Relaxed structures from a DFT study of Ga on Si's site next to In on Si's site in Si (Fd-3m)

They can include metastable forms and reference structures, such as a clean host or a free molecule. Learned potentials proposed many of the starting structures, and made any amorphous part.

A periodic cell (GaInSi254), relaxed in HSE06:
256
Lattice="-10.8781 10.8781 10.8781 10.8781 -10.8781 10.8781 10.8781 10.8781 -10.8781" pbc="T T T"
Si 6.797 9.519 -6.798
Si 12.15 9.329 -6.712
Si 13.598 8.094 -5.378
Si 8.151 8.154 -5.437
Si 10.87 10.85 -5.432
Si 5.44 10.881 -5.438
Si 14.955 4.063 -4.064
Si 6.793 6.798 -4.078
Si 4.08 9.521 -4.081
Si 9.503 9.512 -4.064
Si 6.804 12.241 -4.081
Si 12.233 6.757 -4.036
Si 8.159 5.441 -2.721
Si 13.599 5.411 -2.692
Si 5.437 8.161 -2.719
Si 10.875 8.154 -2.712
Si 2.722 10.879 -2.719
Si 8.15 10.879 -2.711
Si 5.442 13.602 -2.719
Si 9.524 1.361 -1.361
Si 6.801 4.083 -1.363
Si 17.671 4.081 -1.361
Si 4.079 6.802 -1.362
Si 9.516 6.798 -1.355
Si 1.367 9.519 -1.355
Si 6.794 9.519 -1.355
Si 4.082 12.239 -1.362
Si 4.057 17.674 -1.363
Si 12.238 4.062 -1.342
Si 2.72 2.781 -0.065
Si 16.317 -0.003 0.002
Si 5.47 0.11 -0.031
Si 8.184 2.742 -0.005
Si 13.599 2.709 0.011
Si 19.029 2.722 -0.005
Si 5.441 5.441 -0.002
Si 10.888 5.446 0.001
Si 2.721 8.158 0.002
Si 8.157 8.161 0.001
Si 0.01 10.876 0.011
Si 5.436 10.879 0.002
Si 2.721 13.596 -0.002
Si 2.609 19.006 -0.031
Si 1.272 1.446 1.17
Si 9.52 -1.358 1.361
Si 14.957 -1.359 1.361
Si 6.838 1.397 1.363
Si 12.237 1.354 1.364
Si 17.675 1.361 1.36
Si 4.08 4.084 1.358
Si 9.535 4.095 1.361
Si 14.958 4.078 1.362
Si 1.358 6.8 1.36
Si 6.8 6.802 1.36
Si 12.245 6.804 1.361
Si -1.359 9.517 1.362
Si 4.078 9.518 1.361
Si 9.519 9.521 1.358
Si 1.365 12.238 1.364
Si 6.8 12.239 1.356
Si 4.077 14.955 1.361
Si 1.322 17.637 1.363
Si 16.317 -2.717 2.717
Si 8.166 0.002 2.721
Si 13.599 0 2.72
Si 19.034 -0.003 2.717
Si -0.008 2.727 2.691
Si 10.881 2.72 2.719
Si 16.319 2.721 2.722
Si 5.503 2.781 2.718
Si 2.722 5.442 2.717
Si 13.6 5.439 2.72
Si 8.186 5.467 2.717
Si -0.002 8.157 2.722
Si 5.436 8.158 2.717
Si 10.888 8.17 2.717
Si -2.72 10.875 2.72
Si 2.719 10.877 2.72
Si 8.158 10.879 2.717
Si -0.001 13.594 2.719
Si 5.44 13.596 2.717
Si 2.717 16.31 2.721
Si -0.062 18.972 2.718
Si 5.469 -2.75 2.829
In 2.58 0.138 2.858
Si 9.524 -4.081 4.08
Si 6.838 -1.356 4.116
Si 12.237 -1.356 4.074
Si -1.342 1.345 4.065
Si 9.522 1.363 4.083
Si 14.959 1.359 4.079
Si -4.074 4.077 4.082
Si 1.374 4.061 4.065
Si 6.84 4.123 4.084
Si 12.24 4.079 4.078
Si -1.358 6.793 4.082
Si 4.079 6.8 4.08
Si 9.535 6.817 4.078
Si -4.078 9.515 4.08
Si 1.36 9.516 4.079
Si 6.793 9.519 4.072
Si -1.36 12.235 4.078
Si 4.075 12.238 4.074
Si 1.356 14.953 4.083
Si 6.8 14.951 4.08
Si -1.404 17.635 4.084
Si 4.075 17.637 4.116
Si 4.269 1.446 4.166
Si 13.599 -2.709 5.428
Si 10.881 0 5.44
Si -2.706 2.711 5.431
Si 2.747 2.727 5.446
Si 8.166 2.724 5.444
Si 13.598 2.717 5.437
Si -5.436 5.439 5.443
Si 0.008 5.425 5.431
Si 5.443 5.446 5.441
Si 10.88 5.439 5.435
Si -2.72 8.155 5.443
Si 2.716 8.157 5.44
Si 8.151 8.16 5.428
Si -5.438 10.876 5.437
Si 0.002 10.877 5.437
Si 5.428 10.876 5.428
Si -2.72 13.595 5.435
Si 2.719 13.594 5.44
Si 8.158 13.594 5.436
Si -0.005 16.31 5.444
Si 8.184 -2.724 5.461
Si 5.503 -0.001 5.5
Si 5.443 16.292 5.461
Si 14.955 -6.783 6.782
Si 6.801 -4.082 6.802
Si 12.238 -4.061 6.782
Si 4.08 -1.361 6.803
Si 9.535 -1.358 6.814
Si 1.374 1.345 6.781
Si 6.84 1.364 6.842
Si 12.24 1.358 6.798
Si -1.357 4.076 6.795
Si 4.085 4.094 6.813
Si 9.524 4.082 6.801
Si 14.959 4.075 6.794
Si -4.085 6.804 6.809
Si 1.357 6.793 6.797
Si 6.799 6.804 6.8
Si 12.236 6.797 6.793
Si -1.356 9.516 6.794
Si 4.077 9.517 6.797
Si 9.502 9.52 6.782
Si -4.078 12.239 6.793
Si 1.361 12.235 6.798
Si 6.78 12.237 6.782
Si -1.363 14.951 6.801
Si 13.599 -5.411 8.13
Si 0.008 2.711 8.144
Si 13.592 5.43 8.149
Si 10.856 8.154 8.133
Si -2.71 10.884 8.149
Si 8.13 10.876 8.13
Si -5.435 13.62 8.133
Si 8.159 -5.44 8.161
Si 5.441 -2.722 8.161
Si 10.888 -2.718 8.165
Si 2.722 -0.003 8.161
Si 8.186 -0.002 8.186
Si 5.443 2.722 8.166
Si 10.88 2.716 8.158
Si -2.721 5.44 8.159
Si 2.718 5.447 8.167
Si 8.156 5.438 8.157
Si -5.45 8.169 8.173
Si -0.004 8.155 8.159
Si 5.436 8.16 8.159
Si 2.719 10.875 8.159
Si 0.004 13.595 8.158
Si 5.437 13.587 8.165
Si 12.233 -6.755 9.476
Si 4.079 -4.081 9.521
Si 9.516 -4.074 9.518
Si 1.358 -1.36 9.519
Si 6.8 -1.36 9.521
Si -1.358 1.362 9.513
Si 4.079 1.361 9.519
Si 9.535 1.359 9.536
Si -4.085 4.09 9.523
Si 1.357 4.077 9.512
Si 6.799 4.081 9.523
Si 12.236 4.073 9.517
Si -1.371 6.804 9.523
Si 4.078 6.803 9.523
Si 9.515 6.796 9.516
Si -4.076 9.54 9.515
Si 1.359 9.515 9.516
Si 6.795 9.518 9.517
Si 12.2 9.522 9.478
Si 4.078 12.23 9.524
Si 9.474 12.243 9.476
Si -6.803 12.275 9.478
Si 10.816 10.877 10.814
Si 5.437 -5.438 10.88
Si 10.875 -5.432 10.873
Si 2.721 -2.717 10.877
Si 8.157 -2.718 10.88
Si -0.002 0.003 10.876
Si 5.436 -0.003 10.877
Si -2.72 2.723 10.874
Si 2.716 2.721 10.876
Si 8.151 2.709 10.88
Si -0.004 5.439 10.874
Si 5.436 5.44 10.879
Si 10.855 5.413 10.874
Si -5.45 5.454 10.888
Si -2.734 8.169 10.888
Si 2.718 8.161 10.88
Si 8.156 8.156 10.876
Si 0.001 10.876 10.876
Ga -6.557 9.277 11.996
Si 9.503 -6.784 12.231
Si 6.794 -4.075 12.238
Si 4.078 -1.359 12.238
Si 1.36 1.359 12.236
Si 6.793 1.352 12.239
Si -1.356 4.075 12.236
Si 4.077 4.078 12.236
Si 9.502 4.063 12.24
Si 1.359 6.797 12.234
Si 6.795 6.797 12.238
Si 9.514 9.517 12.236
Si -4.077 6.796 12.26
Si 8.15 -5.431 13.598
Si 5.436 -2.717 13.598
Si 2.719 0 13.596
Si 0.002 2.717 13.596
Si 5.428 2.709 13.595
Si -2.711 5.43 13.603
Si 2.719 5.439 13.595
Si 8.13 5.411 13.596
Si 0.001 8.157 13.595
Si 4.078 6.804 14.95
Si 4.082 -4.081 14.958
Si 1.365 -1.356 14.957
Si -1.36 1.358 14.954
Si 4.075 1.354 14.957
Si 1.361 4.079 14.954
Si 6.78 4.062 14.956
Si 2.721 -2.721 16.316
Si -0.001 0 16.314
Si 2.719 2.72 16.314
Si 0.003 5.439 16.314
Si 5.437 5.446 16.306
Si 4.078 -1.358 17.675
Si 1.356 1.363 17.672
Si -1.363 4.082 17.671
Si 2.717 0.002 19.029
Si -0.005 2.724 19.029

A periodic cell (GaInSi254, charge -1, net moment 1 μB), relaxed in HSE06:
256
Lattice="-10.8781 10.8781 10.8781 10.8781 -10.8781 10.8781 10.8781 10.8781 -10.8781" pbc="T T T"
Si 9.523 9.519 -9.518
Si 8.16 10.877 -8.161
Si 14.961 6.778 -6.774
Si 6.8 9.519 -6.798
Si 12.151 9.38 -6.712
Si 10.874 5.435 -5.436
Si 16.316 5.422 -5.424
Si 13.589 8.11 -5.396
Si 8.155 8.155 -5.436
Si 5.442 10.88 -5.439
Si 10.862 10.851 -5.423
Si 14.957 4.067 -4.067
Si 6.795 6.799 -4.079
Si 4.08 9.52 -4.081
Si 9.497 9.519 -4.059
Si 6.803 12.24 -4.08
Si 12.238 6.766 -4.045
Si 5.438 2.735 -2.737
Si 10.88 2.717 -2.718
Si 8.158 5.44 -2.719
Si 13.597 5.415 -2.696
Si 5.437 8.159 -2.718
Si 10.875 8.155 -2.716
Si 2.721 10.879 -2.719
Si 8.144 10.877 -2.705
Si 5.442 13.601 -2.72
Si 4.083 1.385 -1.381
Si 9.52 1.361 -1.362
Si 14.956 1.353 -1.355
Si 6.8 4.08 -1.361
Si 17.673 4.08 -1.36
Si 4.079 6.799 -1.361
Si 9.517 6.799 -1.357
Si 1.366 9.519 -1.355
Si 6.789 9.519 -1.351
Si 4.081 12.24 -1.361
Si 4.053 17.665 -1.372
Si 12.238 4.065 -1.344
Si 16.319 -0.002 0.002
Si 5.476 0.066 -0.037
Si 8.175 2.735 0.001
Si 13.598 2.71 0.01
Si 2.711 2.762 -0.049
Si 5.437 5.436 0.001
Si 10.886 5.445 0.002
Si 2.721 8.157 0.002
Si 8.156 8.159 0.002
Si 0.01 10.877 0.01
Si 5.434 10.88 0.005
Si 2.721 13.6 -0.001
Si 2.653 19 -0.037
Si 1.273 1.446 1.221
Si 9.514 -1.359 1.36
Si 14.958 -1.358 1.361
Si 6.819 1.385 1.356
Si 12.235 1.355 1.363
Si 17.678 1.361 1.36
Si 4.078 4.074 1.36
Si 9.531 4.092 1.36
Si 14.958 4.079 1.361
Si 1.358 6.797 1.36
Si 6.799 6.799 1.359
Si 12.244 6.804 1.36
Si -1.359 9.517 1.361
Si 4.077 9.518 1.361
Si 9.519 9.52 1.358
Si 1.365 12.24 1.363
Si 6.799 12.24 1.358
Si 4.078 14.961 1.36
Si 1.334 17.656 1.356
Si 16.319 -2.717 2.717
Si 8.155 0.001 2.72
Si 13.598 -0.001 2.718
Si -0.016 2.736 2.692
Si 10.878 2.72 2.72
Si 16.32 2.72 2.721
Si 5.488 2.762 2.728
Si 2.721 5.437 2.717
Si 13.599 5.44 2.72
Si 8.182 5.463 2.719
Si -0.001 8.156 2.721
Si 5.436 8.157 2.717
Si 10.888 8.169 2.718
Si -2.72 10.876 2.72
Si 2.72 10.878 2.718
Si 8.158 10.879 2.717
Si 0 13.598 2.72
Si 5.439 13.6 2.717
Si 2.718 16.32 2.72
Si -0.043 18.988 2.728
Si 5.476 -2.756 2.786
In 2.679 0.04 2.759
Si 9.52 -4.081 4.08
Si 14.957 -4.074 4.072
Si 6.819 -1.363 4.104
Si 12.235 -1.356 4.074
Si -1.343 1.35 4.069
Si 9.516 1.36 4.079
Si 14.959 1.356 4.075
Si -4.076 4.079 4.081
Si 1.369 4.062 4.069
Si 6.832 4.114 4.079
Si 12.239 4.078 4.078
Si -1.36 6.795 4.081
Si 4.079 6.797 4.08
Si 9.533 6.814 4.078
Si -4.079 9.517 4.081
Si 1.363 9.517 4.075
Si 6.793 9.519 4.072
Si -1.359 12.237 4.078
Si 4.075 12.24 4.074
Si 1.359 14.959 4.079
Si -1.395 17.644 4.079
Si 4.217 1.446 4.166
Si 10.88 -5.438 5.436
Si 13.599 -2.709 5.429
Si 10.878 0.001 5.439
Si -2.708 2.712 5.431
Si 8.162 2.723 5.443
Si 13.598 2.712 5.431
Si -5.436 5.439 5.442
Si 0.007 5.427 5.431
Si 5.442 5.443 5.442
Si 10.881 5.441 5.437
Si -2.719 8.156 5.442
Si 2.718 8.156 5.439
Si 8.153 8.161 5.43
Si -5.439 10.876 5.441
Si 0.007 10.877 5.431
Si 5.428 10.877 5.429
Si -2.721 13.595 5.437
Si 2.719 13.598 5.439
Si 8.157 13.596 5.436
Si 8.175 -2.718 5.454
Si 5.488 0.008 5.482
Si 2.747 2.735 5.455
Si 14.957 -6.786 6.786
Si 6.8 -4.08 6.799
Si 12.239 -4.064 6.784
Si 4.078 -1.359 6.794
Si 9.531 -1.359 6.811
Si 1.369 1.35 6.782
Si 6.832 1.36 6.833
Si 12.239 1.359 6.797
Si -1.358 4.077 6.797
Si 4.078 4.1 6.82
Si 9.522 4.081 6.8
Si 14.957 4.068 6.787
Si -4.086 6.805 6.809
Si 1.357 6.795 6.798
Si 6.798 6.802 6.799
Si 12.237 6.797 6.797
Si -6.8 9.519 6.802
Si -1.348 9.518 6.787
Si 4.077 9.517 6.798
Si 9.506 9.519 6.786
Si -4.078 12.239 6.797
Si 1.361 12.237 6.797
Si 6.783 12.237 6.784
Si -1.361 14.954 6.8
Si 13.597 -5.415 8.134
Si 0.007 2.712 8.146
Si 13.599 5.421 8.141
Si 10.863 8.16 8.141
Si -2.702 10.877 8.141
Si 8.134 10.878 8.134
Si 10.874 -8.155 8.154
Si 8.158 -5.439 8.159
Si 5.437 -2.718 8.156
Si 10.886 -2.717 8.164
Si 2.721 -0.002 8.156
Si 8.183 0 8.182
Si 5.442 2.723 8.162
Si 10.881 2.718 8.16
Si -2.72 5.44 8.159
Si 8.158 5.44 8.159
Si 2.72 5.454 8.173
Si -5.446 8.166 8.174
Si -0.003 8.156 8.158
Si 5.438 8.161 8.16
Si -8.16 10.879 8.161
Si 2.718 10.876 8.159
Si 5.437 13.589 8.164
Si 12.238 -6.764 9.485
Si 4.079 -4.08 9.518
Si 9.517 -4.076 9.518
Si 1.359 -1.359 9.516
Si 6.799 -1.36 9.518
Si -1.36 1.362 9.514
Si 4.079 1.361 9.516
Si 9.533 1.359 9.534
Si -4.085 4.089 9.524
Si 1.357 4.079 9.514
Si 6.799 4.08 9.522
Si 12.237 4.078 9.516
Si -1.37 6.805 9.524
Si 4.078 6.808 9.527
Si 9.518 6.798 9.517
Si -4.067 9.545 9.506
Si 1.357 9.517 9.517
Si 6.798 9.518 9.517
Si 12.213 9.515 9.497
Si 9.483 12.238 9.485
Si 10.835 10.887 10.829
Si 8.155 -8.155 10.874
Si 5.437 -5.437 10.879
Si 10.875 -5.435 10.874
Si 2.721 -2.717 10.876
Si 8.156 -2.718 10.879
Si -0.001 0.002 10.875
Si 5.436 -0.002 10.876
Si -2.719 2.723 10.875
Si 2.718 2.72 10.875
Si 8.153 2.711 10.88
Si -0.003 5.439 10.875
Si 5.438 5.441 10.88
Si 10.863 5.422 10.879
Si -5.446 5.455 10.885
Si -2.736 8.166 10.885
Si 2.718 8.164 10.883
Si 8.161 8.16 10.879
Si -0.003 10.876 10.878
Ga -6.641 9.36 12.079
Si 9.497 -6.778 12.238
Si 6.789 -4.07 12.238
Si 4.077 -1.358 12.237
Si 1.363 1.356 12.236
Si 6.793 1.353 12.238
Si -1.348 4.068 12.237
Si 4.077 4.079 12.236
Si 9.506 4.067 12.238
Si 1.357 6.798 12.236
Si 6.798 6.798 12.237
Si -4.067 6.787 12.264
Si 8.144 -5.424 13.596
Si 5.434 -2.714 13.599
Si 2.72 -0.001 13.597
Si 0.007 2.712 13.596
Si 5.428 2.71 13.596
Si -2.702 5.421 13.596
Si 2.718 5.44 13.595
Si 8.134 5.415 13.597
Si -0.003 8.158 13.596
Si 4.081 -4.08 14.959
Si 1.365 -1.356 14.959
Si -1.359 1.358 14.956
Si 4.075 1.355 14.959
Si -4.078 4.078 14.958
Si 1.361 4.078 14.956
Si 6.783 4.065 14.956
Si 2.721 -2.72 16.319
Si 0 0.001 16.317
Si 2.719 2.72 16.317
Si 5.437 5.445 16.308
Si 1.359 1.36 17.678
Si -1.361 4.081 17.673

A periodic cell (GaInSi254, charge -2), relaxed in HSE06:
256
Lattice="-10.8781 10.8781 10.8781 10.8781 -10.8781 10.8781 10.8781 10.8781 -10.8781" pbc="T T T"
Si 10.871 8.158 -8.158
Si 8.191 10.911 -8.136
Si 9.503 6.802 -6.802
Si 12.233 9.518 -6.8
Si 6.798 14.952 -6.799
Si 6.891 9.611 -6.718
Si 5.45 5.394 -5.395
Si 10.869 5.444 -5.444
Si 8.179 8.175 -5.41
Si 13.594 8.157 -5.441
Si 5.456 10.899 -5.41
Si 4.104 4.05 -4.05
Si 9.515 4.08 -4.08
Si 14.958 4.095 -4.095
Si 6.804 6.787 -4.081
Si 12.234 6.798 -4.08
Si 9.541 9.511 -4.057
Si 6.791 12.261 -4.056
Si 4.078 14.954 -4.08
Si 5.431 2.69 -2.69
Si 10.876 2.721 -2.722
Si 16.314 2.743 -2.743
Si 8.164 5.447 -2.715
Si 13.596 5.441 -2.723
Si 5.437 8.157 -2.733
Si 10.896 8.16 -2.7
Si 2.727 10.883 -2.715
Si 8.16 10.88 -2.72
Si 5.44 13.616 -2.7
Si 2.721 16.316 -2.723
Si 9.517 1.359 -1.36
Si 14.964 1.391 -1.391
Si 1.364 4.084 -1.366
Si 6.799 4.077 -1.363
Si 12.238 4.08 -1.36
Si 4.078 6.798 -1.369
Si 9.526 6.797 -1.353
Si 6.795 9.515 -1.367
Si 4.077 12.246 -1.353
Si 1.36 14.958 -1.36
Si 4.081 1.337 -1.338
Si 5.438 -0.015 0.015
Si 10.878 0.002 -0.002
Si 16.294 0.032 -0.033
Si 21.75 -0.005 0.005
Si 2.718 2.718 -0.001
Si 8.155 2.722 -0.001
Si 13.594 2.718 -0.003
Si 19.031 2.713 0.005
Si 5.437 5.439 -0.006
Si 10.881 5.441 0.005
Si 16.316 5.436 0
Si 2.72 8.157 -0.006
Si 8.157 8.159 -0.004
Si 0.002 10.876 -0.001
Si 5.44 10.877 -0.004
Si 2.721 13.601 0.005
Si 2.716 19.036 0
Si 14.876 -1.267 1.267
Si 4.077 -1.368 1.368
Si 9.525 -1.363 1.363
Si 20.384 -1.363 1.362
Si 17.673 1.347 1.363
Si 1.358 1.361 1.358
Si 6.8 1.358 1.361
Si 12.214 1.382 1.367
Si -1.359 4.078 1.358
Si 4.08 4.08 1.356
Si 9.506 4.091 1.361
Si 14.957 4.074 1.359
Si 1.36 6.8 1.356
Si 6.794 6.802 1.356
Si 12.242 6.798 1.364
Si -1.362 9.519 1.361
Si 4.081 9.514 1.356
Si 9.516 9.517 1.358
Si 1.372 12.226 1.361
Si 6.797 12.236 1.358
Si -1.337 14.934 1.366
Si 4.079 14.962 1.364
Si 1.354 17.677 1.359
Si 5.44 -2.722 2.722
Si 10.891 -2.721 2.721
In 16.306 -2.73 2.73
Si 2.716 -0.001 2.72
Si 8.162 -0.001 2.718
Si 13.568 0.021 2.703
Si 0.023 2.743 2.722
Si 5.438 2.72 2.718
Si 10.858 2.738 2.717
Si 16.316 2.713 2.72
Si -2.721 5.436 2.72
Si 2.728 5.448 2.717
Si 8.149 5.448 2.719
Si 13.599 5.436 2.72
Si 0 8.158 2.718
Si 5.436 8.156 2.718
Si 10.878 8.159 2.72
Si 2.728 10.869 2.719
Si 8.143 10.863 2.719
Si 0.018 13.578 2.718
Si 5.44 13.598 2.72
Si -2.699 16.288 2.702
Si 2.716 16.319 2.72
Si 4.077 -4.076 4.076
Si 9.527 -4.08 4.08
Si 6.802 -1.364 4.076
Si 12.239 -1.354 4.091
Si 14.96 1.345 4.076
Si -1.329 1.391 4.072
Si 4.078 1.359 4.078
Si 9.511 1.368 4.081
Si 1.375 4.095 4.078
Si 6.793 4.083 4.079
Si 12.238 4.076 4.079
Si -1.361 6.798 4.078
Si 4.082 6.802 4.081
Si 9.517 6.8 4.08
Si 1.363 9.513 4.079
Si 6.79 9.51 4.081
Si -1.352 12.23 4.081
Si 4.08 12.237 4.08
Si 9.496 12.216 4.077
Si -4.074 14.958 4.09
Si 1.356 14.958 4.08
Ga 14.852 -4.185 4.184
Si 5.441 -5.43 5.429
Si 10.892 -5.438 5.437
Si 8.164 -2.721 5.438
Si -0.001 0.003 5.441
Si 5.438 -0.009 5.43
Si 10.872 0.005 5.431
Si -2.717 2.719 5.442
Si 2.721 2.722 5.44
Si 8.153 2.723 5.436
Si 13.602 2.711 5.434
Si 0.002 5.441 5.44
Si 5.438 5.441 5.442
Si 10.88 5.438 5.436
Si 16.316 5.436 5.437
Si -2.729 8.158 5.43
Si 2.721 8.157 5.442
Si 8.158 8.158 5.442
Si 0.003 10.872 5.437
Si 5.438 10.877 5.442
Si -2.715 13.592 5.431
Si 2.718 13.6 5.437
Si 13.552 -2.709 5.484
Si 9.524 -6.794 6.793
Si 6.802 -4.078 6.798
Si 12.208 -4.055 6.828
Si 4.078 -1.365 6.794
Si 9.52 -1.36 6.801
Si 14.946 -1.354 6.797
Si 6.797 1.348 6.786
Si 1.36 1.359 6.798
Si 12.238 1.356 6.798
Si -1.361 4.08 6.798
Si 4.078 4.079 6.801
Si 9.518 4.079 6.797
Si -4.085 6.798 6.794
Si 1.359 6.798 6.801
Si 6.799 6.799 6.803
Si 12.253 6.8 6.783
Si -6.798 9.521 6.798
Si -1.372 9.517 6.786
Si 4.079 9.519 6.803
Si 9.52 9.52 6.799
Si -4.079 12.24 6.801
Si 1.36 12.237 6.798
Si 6.799 12.239 6.8
Si 13.598 -5.438 8.145
Si 5.44 2.7 8.14
Si -0.02 8.16 8.14
Si 10.901 8.156 8.135
Si 10.878 -8.159 8.158
Si 8.159 -5.441 8.16
Si 5.44 -2.72 8.158
Si 10.848 -2.727 8.188
Si 2.721 -0.006 8.155
Si 8.158 -0.002 8.156
Si 0.001 2.721 8.16
Si 10.88 2.718 8.156
Si -2.726 5.441 8.155
Si 2.724 5.444 8.166
Si 8.161 5.436 8.159
Si -5.44 8.159 8.158
Si 5.438 8.158 8.165
Si -8.161 10.879 8.159
Si -2.722 10.878 8.156
Si 2.716 10.881 8.159
Si 8.153 10.873 8.165
Si 9.517 -9.519 9.519
Si 6.8 -6.8 9.517
Si 4.08 -4.08 9.519
Si 9.496 -4.078 9.54
Si 1.372 -1.361 9.53
Si 6.797 -1.359 9.52
Si 12.235 -1.359 9.516
Si -1.361 1.359 9.519
Si 4.077 1.352 9.509
Si 9.518 1.358 9.518
Si -4.081 4.092 9.53
Si 1.36 4.08 9.521
Si 6.791 4.056 9.495
Si -6.8 6.8 9.519
Si -1.368 6.797 9.51
Si 4.082 6.802 9.533
Si 9.549 6.805 9.486
Si -4.079 9.516 9.52
Si 1.336 9.511 9.495
Si 6.795 9.515 9.53
Si 8.191 8.135 10.845
Si 10.876 -5.441 10.877
Si 2.728 -2.72 10.886
Si 8.143 -2.72 10.893
Si 0.002 0 10.88
Si 5.44 0.003 10.878
Si -2.72 2.722 10.88
Si 2.727 2.714 10.872
Si 8.16 2.719 10.876
Si -5.44 5.448 10.887
Si -0.006 5.447 10.872
Si 5.455 5.41 10.857
Si 10.877 5.436 10.875
Si -2.717 8.16 10.879
Si 2.69 8.175 10.857
Si 6.891 6.718 12.145
Si 6.79 -4.081 12.246
Si 4.082 -1.356 12.242
Si 1.357 1.362 12.237
Si 6.795 1.367 12.24
Si -1.358 4.077 12.237
Si 4.067 4.08 12.231
Si -4.076 6.802 12.242
Si 1.36 6.787 12.232
Si 5.436 -2.718 13.6
Si 2.72 0.006 13.599
Si 8.157 0.003 13.596
Si -0.03 2.69 13.605
Si 5.437 2.732 13.598
Si -2.714 5.44 13.599
Si 2.674 5.394 13.586
Si 1.33 4.05 14.932
Si 4.082 -4.081 14.954
Si 1.36 -1.357 14.956
Si 6.794 -1.356 14.954
Si 4.078 1.369 14.957
Si -4.077 4.08 14.956
Si 2.728 -2.717 16.308
Si -0.002 0.001 16.318
Si 5.437 0.006 16.316
Si -2.719 2.718 16.318
Si 2.72 2.733 16.315
Si 1.364 1.366 17.671
Si 1.359 -1.359 20.394
